Relaxed surfaces of MgB12H9 (Cm)

Miller indices refer to the conventional cell with roughly a = 15.4 Å, b = 8.5 Å, c = 9.3 Å, beta = 122.5°. A slab's termination, or an adsorbate's site, needn't be the most stable one. Unless it was free, the lattice is the bulk crystal's, which may come from another functional.

A (001) slab (48 B, 36 H and 4 Mg atoms), relaxed in r2SCAN with the first 29 atoms held:
88
Lattice="8.5138 0 0 -4.2569 7.6952 0 0 0 28.8893" pbc="T T F"
Mg 4.257 5.872 11.698
B 3.357 2.039 11.937
B 5.156 2.039 11.937
B 0 3.49 11.852
B 4.257 3.542 11.863
B -1.43 5.973 11.867
B 1.43 5.973 11.867
H 0 2.325 12.089
H -2.465 6.618 12.157
H 2.465 6.618 12.157
H 4.257 4.303 12.836
H 2.736 1.736 12.906
H 5.778 1.736 12.906
B -0.891 4.627 12.866
B 0.891 4.627 12.866
B 0 6.188 12.893
H -1.512 4.262 13.848
H 1.512 4.262 13.848
H 0 6.886 13.886
Mg 0 5.089 15.003
H -1.51 6.042 16.1
H 1.51 6.042 16.1
H 0 3.423 16.188
H 1.529 1.087 17.133
H 6.985 1.087 17.133
B -0.909 5.694 17.098
B 0.909 5.694 17.098
H 4.257 6.146 17.097
B 0 4.166 17.156
Mg 4.257 2.38 7.17
H 2.757 3.33 8.241
H 5.757 3.33 8.241
H 4.257 0.725 8.335
H 0 3.445 9.249
B 4.257 1.464 9.319
B 3.349 2.989 9.258
B 5.164 2.989 9.258
H -1.528 6.079 9.286
H 1.528 6.079 9.286
H 4.257 5.313 9.853
H 1.79 1.093 10.058
H 6.724 1.093 10.058
B 4.257 4.131 10.196
B 0 4.162 10.201
B -0.888 5.7 10.22
B 0.888 5.7 10.22
B 2.799 1.679 10.303
B 5.715 1.679 10.303
B 2.791 3.379 10.886
B 5.723 3.379 10.886
B 4.257 0.846 10.964
B -1.436 4.312 11.211
B 1.436 4.312 11.211
B 0 6.876 11.249
H 4.257 0.338 17.758
H 2.469 3.807 17.9
H 6.045 3.807 17.9
B 4.257 6.863 18.044
B 0.883 0.719 18.068
B 7.631 0.719 18.068
B -1.448 4.373 18.143
B 1.448 4.373 18.143
B 0 6.849 18.061
B -1.481 6.051 18.734
B 1.481 6.051 18.734
B 0 3.535 18.8
B 0 1.872 19.11
B -2.836 7.042 19.102
B 2.836 7.042 19.102
Mg 4.257 0.879 19.667
B 1.404 0.984 19.736
B 7.11 0.984 19.736
B 0 6.229 19.734
B -0.9 4.71 19.788
B 0.9 4.71 19.788
B 4.257 6.196 19.757
H 4.257 5.023 19.949
H 2.467 1.624 19.974
H 6.047 1.624 19.974
H -1.525 4.4 20.746
H 1.525 4.4 20.746
H 0 6.957 20.719
B 0 1.213 20.795
B -3.371 7.357 20.794
B 3.371 7.357 20.794
H 0 1.946 21.729
H -2.716 6.998 21.719
H 2.716 6.998 21.719

A (010) slab (72 B, 54 H and 6 Mg atoms), relaxed in r2SCAN with the first 48 atoms held:
132
Lattice="9.2977 0 0 -1.033 12.9831 0 0 0 27.7663" pbc="T T F"
H 1.493 0.326 11.418
H 6.824 12.602 11.417
H 2.692 6.111 12.093
H 5.625 6.818 12.092
H 4.185 1.406 12.371
H 8.661 2.32 12.354
B 1.935 2.78 12.445
B 6.294 10.232 12.419
H -0.418 10.534 12.362
H 4.096 11.678 12.373
B 6.713 11.978 12.426
B 1.595 1.026 12.453
B 3.16 1.625 12.992
B 0.353 2.139 12.995
B 7.899 10.799 12.984
B 5.125 11.435 12.974
Mg 4.715 0.087 13.883
B 2.345 0.294 13.883
B 0.588 0.594 13.883
H 6.61 0.857 13.883
B 2.915 3.129 13.883
B 1.163 3.447 13.883
H 3.741 3.984 13.883
H 0.748 4.563 13.883
Mg 5.639 7.694 13.883
H 7.442 8.406 13.883
H 4.386 9.153 13.883
B 7.03 9.571 13.883
B 5.309 9.967 13.883
H 1.775 12.155 13.883
B 7.717 12.326 13.883
B 5.994 12.693 13.883
B 3.16 1.625 14.774
B 0.353 2.139 14.772
B 7.899 10.799 14.783
B 5.125 11.435 14.792
B 1.595 1.026 15.313
B 1.935 2.78 15.321
B 6.294 10.232 15.348
B 6.713 11.978 15.34
H 4.185 1.406 15.395
H 8.661 2.32 15.412
H -0.418 10.534 15.404
H 4.096 11.678 15.393
H 2.692 6.111 15.674
H 5.625 6.818 15.675
H 1.493 0.326 16.348
H 6.824 12.602 16.349
H 2.674 6.146 7.164
H 5.613 6.751 7.185
Mg 1.819 1.652 7.984
H 3.486 8.748 8.049
H 4.777 4.098 8.087
H -0.057 5.148 8.126
B 2.566 5.488 8.149
H 8.319 7.793 8.099
B 2.19 3.774 8.153
B 5.705 7.363 8.195
B 6.028 9.015 8.394
B 3.783 4.311 8.706
B 0.983 4.896 8.712
B 7.32 8 8.74
B 4.443 8.56 8.722
H 7.891 10.442 9.519
H 4.912 11.058 9.513
H 3.279 1.878 9.575
H 0.386 2.508 9.595
B 2.93 3.046 9.621
B 1.205 3.397 9.625
B 3.56 5.821 9.623
B 1.835 6.17 9.621
H 1.387 7.309 9.623
B 7.079 9.584 9.598
B 5.292 9.938 9.593
H 6.902 5.605 9.721
Mg -0.472 6.43 9.711
B 6.464 6.733 9.671
B 4.703 7.055 9.657
B 3.779 4.298 10.509
B 1.004 4.877 10.526
B 7.302 8.088 10.523
B 4.473 8.636 10.506
B 2.187 3.709 11.08
H 4.779 4.069 11.115
H -0.028 5.094 11.145
B 2.575 5.459 11.085
B 5.719 7.523 11.062
H 3.49 8.851 11.138
B 6.074 9.276 11.054
H 8.318 7.886 11.155
H -0.028 5.094 16.622
H 8.318 7.886 16.612
H 3.49 8.851 16.628
B 2.187 3.709 16.686
H 4.779 4.069 16.651
B 2.575 5.459 16.682
B 5.719 7.523 16.704
B 6.074 9.276 16.712
B 1.004 4.877 17.24
B 7.302 8.088 17.243
B 3.779 4.298 17.257
B 4.473 8.636 17.261
H 6.902 5.605 18.045
B 2.93 3.046 18.146
B 1.205 3.397 18.141
B 3.56 5.821 18.143
B 1.835 6.17 18.145
Mg -0.472 6.43 18.056
B 6.464 6.733 18.096
B 4.703 7.055 18.109
H 1.387 7.309 18.143
H 3.279 1.878 18.191
H 0.386 2.508 18.172
B 7.079 9.584 18.168
B 5.292 9.938 18.174
H 7.891 10.442 18.247
H 4.912 11.058 18.253
B 7.32 8 19.026
B 4.443 8.56 19.045
B 3.783 4.311 19.06
B 0.983 4.896 19.054
B 6.028 9.015 19.372
B 2.19 3.774 19.613
H -0.057 5.148 19.641
B 2.566 5.488 19.617
B 5.705 7.363 19.571
H 4.777 4.098 19.679
H 8.319 7.793 19.668
H 3.486 8.748 19.718
Mg 1.819 1.652 19.783
H 2.674 6.146 20.602
H 5.613 6.751 20.581

A (001) slab (48 B, 36 H and 4 Mg atoms), relaxed in r2SCAN with the first 28 atoms held:
88
Lattice="8.5138 0 0 -4.2569 7.6952 0 0 0 28.9099" pbc="T T F"
H 4.257 4.303 11.74
H 2.736 1.736 11.81
H 5.778 1.736 11.81
B -0.891 4.627 11.769
B 0.891 4.627 11.769
B 0 6.188 11.796
H -1.512 4.262 12.752
H 1.512 4.262 12.752
H 0 6.886 12.789
Mg 0 5.089 13.907
H -1.51 6.042 15.003
H 1.51 6.042 15.003
H 0 3.423 15.091
H 1.529 1.087 16.037
H 6.985 1.087 16.037
B -0.909 5.694 16.002
B 0.909 5.694 16.002
H 4.257 6.146 16
B 0 4.166 16.059
H 4.257 0.321 16.604
H 2.466 3.797 16.808
H 6.048 3.797 16.808
B 0 6.834 16.945
B 4.257 6.865 16.949
B 0.888 0.708 16.968
B 7.625 0.708 16.968
B -1.457 4.383 17.05
B 1.457 4.383 17.05
H 2.718 3.286 7.124
H 5.796 3.286 7.124
H 4.257 0.638 7.249
B 4.257 1.412 8.148
B 3.354 2.936 8.06
B 5.16 2.936 8.06
H 0 3.413 8.145
H -1.537 6.079 8.19
H 1.537 6.079 8.19
H 4.257 5.278 8.659
H 1.783 1.103 9.013
H 6.731 1.103 9.013
B 4.257 4.097 9.015
B 0 4.134 9.08
B -0.886 5.705 9.11
B 0.886 5.705 9.11
B 2.832 1.661 9.18
B 5.682 1.661 9.18
B 2.804 3.328 9.726
B 5.71 3.328 9.726
B 4.257 0.845 9.845
B -1.441 4.318 10.122
B 1.441 4.318 10.122
B 0 6.874 10.15
Mg 4.257 5.857 10.456
B 3.363 2.019 10.835
B 5.15 2.019 10.835
B 0 3.468 10.762
B 4.257 3.544 10.767
B -1.423 5.973 10.764
B 1.423 5.973 10.764
H 0 2.307 11.008
H -2.468 6.595 11.044
H 2.468 6.595 11.044
B -1.464 6.082 17.635
B 1.464 6.082 17.635
B 0 3.553 17.712
B 0 1.888 17.998
B -2.818 7.014 17.961
B 2.818 7.014 17.961
Mg 4.257 0.888 18.409
B 1.43 0.982 18.615
B 7.083 0.982 18.615
B 0 6.249 18.611
B 4.257 6.193 18.601
B -0.899 4.744 18.685
B 0.899 4.744 18.685
H 4.257 5.028 18.841
H 2.468 1.624 18.909
H 6.046 1.624 18.909
B 0 1.193 19.637
H 0 7.021 19.579
B -3.369 7.333 19.611
B 3.369 7.333 19.611
H -1.52 4.442 19.658
H 1.52 4.442 19.658
H 0 1.882 20.648
H -2.755 6.972 20.61
H 2.755 6.972 20.61
Mg 0 0.1 21.771

A (111) slab (72 B, 54 H and 6 Mg atoms), relaxed in r2SCAN with the first 62 atoms held:
132
Lattice="8.7942 0 0 -0.2477 12.6044 0 0 0 29.093" pbc="T T F"
B 4.308 0.517 11.545
B 5.16 2.066 11.56
B 3.409 2.065 11.655
H 8.719 2.31 11.741
H 7.118 4.909 11.837
H 1.352 4.973 11.833
H 2.766 10.167 11.806
H 5.813 10.239 11.796
Mg 7.199 1.08 12.133
Mg 8.574 6.349 12.167
H 1.345 7.705 12.49
H 5.826 2.383 12.551
H 7.116 7.718 12.592
H 2.843 2.357 12.661
H -0.156 10.334 12.706
B 3.395 10.486 12.766
B 5.171 10.523 12.76
B 4.221 12.043 12.818
B 0.75 8.047 13.494
H 4.332 8.144 13.461
B 7.767 8.039 13.574
B -0.132 9.571 13.621
B 4.31 9.306 13.727
H 1.787 12.356 13.689
H 6.737 12.46 13.692
B 5.671 11.815 13.835
B 2.807 11.767 13.854
H 8.677 5.637 14.134
B 2.829 10.073 14.383
B 5.771 10.108 14.403
B -0.131 6.801 14.484
B 4.232 12.577 14.505
B 1.357 9.296 14.586
B 7.228 9.299 14.681
H 4.461 1.148 14.826
B 1.307 7.579 15.071
H 2.341 6.919 15.16
B 7.251 7.575 15.208
B -0.089 10.07 15.311
H 6.25 6.955 15.392
B 4.287 9.856 15.392
B 3.37 11.357 15.475
B 5.167 11.392 15.481
H -0.053 11.214 15.641
B -0.061 7.29 16.181
B 0.791 8.838 16.196
B 7.834 8.838 16.291
H 7.439 4.335 16.442
H 1.691 4.407 16.432
H 4.35 9.082 16.377
H 2.75 11.681 16.472
H 5.778 11.746 16.469
Mg 4.453 0.518 16.803
Mg 2.83 7.852 16.769
H 6.018 1.873 17.126
H 2.995 1.886 17.228
H 1.457 9.156 17.187
H 4.517 4.502 17.342
H 7.269 9.13 17.297
B 1.049 4.692 17.396
B 8.068 4.654 17.401
B 0.099 6.211 17.453
H 7.159 3.414 7.118
H 1.443 3.427 7.165
Mg 3.887 12.101 7.466
H 5.694 0.907 7.847
H 2.696 0.913 7.959
H 4.194 3.547 8.067
B 0.804 3.701 8.126
B 7.773 3.696 8.093
B 8.673 5.103 8.357
H 8.675 1.352 8.82
B 3.342 1.245 8.941
B 5.109 1.259 8.855
B 4.225 2.784 8.977
H 6.196 5.629 8.977
B 8.675 2.513 9.084
H 2.329 5.646 9.061
B 1.34 5.017 9.238
B 7.184 5.012 9.193
H 4.013 11.46 9.495
B 7.184 3.304 9.729
B 4.243 0.021 9.848
B 1.345 3.302 9.788
B 5.713 2.522 9.938
B 8.644 5.81 9.887
B 2.805 2.505 10.049
H 8.637 6.988 10.169
B 5.676 0.806 10.433
H 6.715 0.15 10.524
B 2.83 0.789 10.577
B 8.642 3.08 10.748
B 4.274 3.295 10.669
H 1.829 0.171 10.771
B 7.735 4.592 10.833
B 0.745 4.602 10.856
H 4.305 4.439 10.993
B 5.413 2.18 18.148
B 3.63 2.229 18.2
H 0.256 2.339 18.237
H 2.633 6.648 18.247
B 4.57 3.731 18.283
H 6.457 6.513 18.29
B 0.233 3.558 18.413
B 1.548 6.036 18.437
B 7.494 5.964 18.498
H 4.174 12.384 18.744
B 1.69 4.384 19.045
B 4.452 0.941 19.104
B 7.532 4.303 19.071
B 0.119 6.835 19.125
B 6.058 3.406 19.286
B 3.116 3.515 19.318
H 0.098 8.007 19.335
B 5.9 1.637 19.763
B 3.051 1.778 19.817
H 6.84 0.84 19.908
H 2.008 1.193 19.967
Mg 8.082 2.249 20.035
B 4.624 4.196 20.011
B 0.264 4.211 20.076
B 1.091 5.732 20.115
B 8.077 5.658 20.148
H 4.695 5.33 20.352
B 4.487 1.488 20.736
B 5.47 2.905 20.928
B 3.672 3.002 20.951
H 0.347 3.454 21.055
H 7.463 5.945 21.124
H 1.73 6.072 21.056
H 6.166 3.121 21.88
H 3.074 3.296 21.935

A (10-1) slab (72 B, 54 H and 6 Mg atoms), relaxed in r2SCAN with the first 61 atoms held:
132
Lattice="8.5138 0 0 0 13.0241 0 0 0 29.0916" pbc="T T F"
B 4.257 1.283 11.579
B 3.368 2.842 11.691
B 5.145 2.842 11.691
H 0 3.371 11.749
H 1.51 5.91 11.838
H 7.004 5.91 11.838
H 2.736 11.271 11.794
H 5.778 11.271 11.794
Mg 0 7.331 12.14
H 1.512 8.688 12.563
H 7.002 8.688 12.563
H 2.728 3.101 12.663
H 5.786 3.101 12.663
B 4.257 0.126 12.811
H 0 11.293 12.802
B 3.357 11.614 12.751
B 5.156 11.614 12.751
H 4.257 9.264 13.396
B 0.891 8.988 13.568
B 7.623 8.988 13.568
H 1.791 0.472 13.679
H 6.723 0.472 13.679
B 0 10.506 13.693
B 4.257 10.458 13.715
B 2.8 12.883 13.839
B 5.714 12.883 13.839
H 0 6.57 14.114
B 2.792 11.175 14.395
B 5.721 11.175 14.395
B 4.257 0.629 14.499
B 0 7.725 14.486
B 1.438 10.236 14.698
B 7.076 10.236 14.698
H 4.257 1.805 14.824
B 1.43 8.515 15.176
B 7.084 8.515 15.176
H 2.465 7.825 15.333
H 6.048 7.825 15.333
Mg 4.257 8.697 15.25
B 0 10.962 15.414
B 4.257 10.99 15.399
B 3.348 12.468 15.465
B 5.166 12.468 15.465
H 0 12.108 15.739
B 0 8.164 16.213
B 0.888 9.723 16.325
B 7.625 9.723 16.325
H 1.521 5.128 16.428
H 6.993 5.128 16.428
H 4.257 10.252 16.383
H 2.747 12.791 16.472
H 5.767 12.791 16.472
Mg 4.257 1.188 16.774
H 2.745 2.544 17.197
H 5.769 2.544 17.197
H 1.529 9.981 17.297
H 6.985 9.981 17.297
H 4.257 5.15 17.436
B 0.9 5.47 17.385
B 7.614 5.47 17.385
B 0 7.007 17.445
H 1.549 4.353 7.13
H 6.964 4.353 7.13
H 2.722 1.768 7.941
H 5.792 1.768 7.941
B 0.937 4.647 8.098
B 7.576 4.647 8.098
H 4.257 4.39 8.176
B 0 6.015 8.375
H 0 2.349 8.77
B 3.368 2.044 8.905
B 5.145 2.044 8.905
B 4.257 3.574 9.046
H 2.464 6.608 8.974
H 6.05 6.608 8.974
B 0 3.53 9.083
B 1.496 5.966 9.201
B 7.018 5.966 9.201
H 4.257 12.676 9.524
B 4.257 0.8 9.832
B 1.481 4.254 9.769
B 7.033 4.254 9.769
B 0 6.775 9.869
B 2.84 3.315 10.053
B 5.674 3.315 10.053
H 0 7.958 10.119
B 2.844 1.617 10.538
B 5.67 1.617 10.538
Mg 0 1.717 10.608
H 1.785 0.939 10.741
H 6.729 0.939 10.741
B 0 4.093 10.755
B 4.257 4.068 10.771
B 0.916 5.576 10.829
B 7.598 5.576 10.829
H 4.257 5.224 11.084
H 0 3.135 17.991
B 3.363 2.844 18.204
B 5.151 2.844 18.204
B 0 4.32 18.338
B 4.257 4.359 18.335
H 2.467 7.349 18.316
H 6.046 7.349 18.316
B 1.455 6.741 18.477
B 7.058 6.741 18.477
H 4.257 0.423 18.758
B 1.46 5.035 19.031
B 7.054 5.035 19.031
B 4.257 1.581 19.127
B 0 7.505 19.138
B 2.815 4.099 19.335
B 5.698 4.099 19.335
H 0 8.681 19.472
B 2.825 2.372 19.821
B 5.689 2.372 19.821
Mg 0 2.572 19.815
H 1.775 1.692 19.983
H 6.739 1.692 19.983
B 0 4.846 20.033
B 4.257 4.833 20.053
B 0.903 6.327 20.103
B 7.61 6.327 20.103
H 4.257 5.976 20.379
B 4.257 2.115 20.769
B 3.361 3.596 20.976
B 5.153 3.596 20.976
H 0 4.093 21.007
H 1.498 6.655 21.114
H 7.016 6.655 21.114
Mg 0 8.138 21.465
H 2.714 3.856 21.943
H 5.8 3.856 21.943
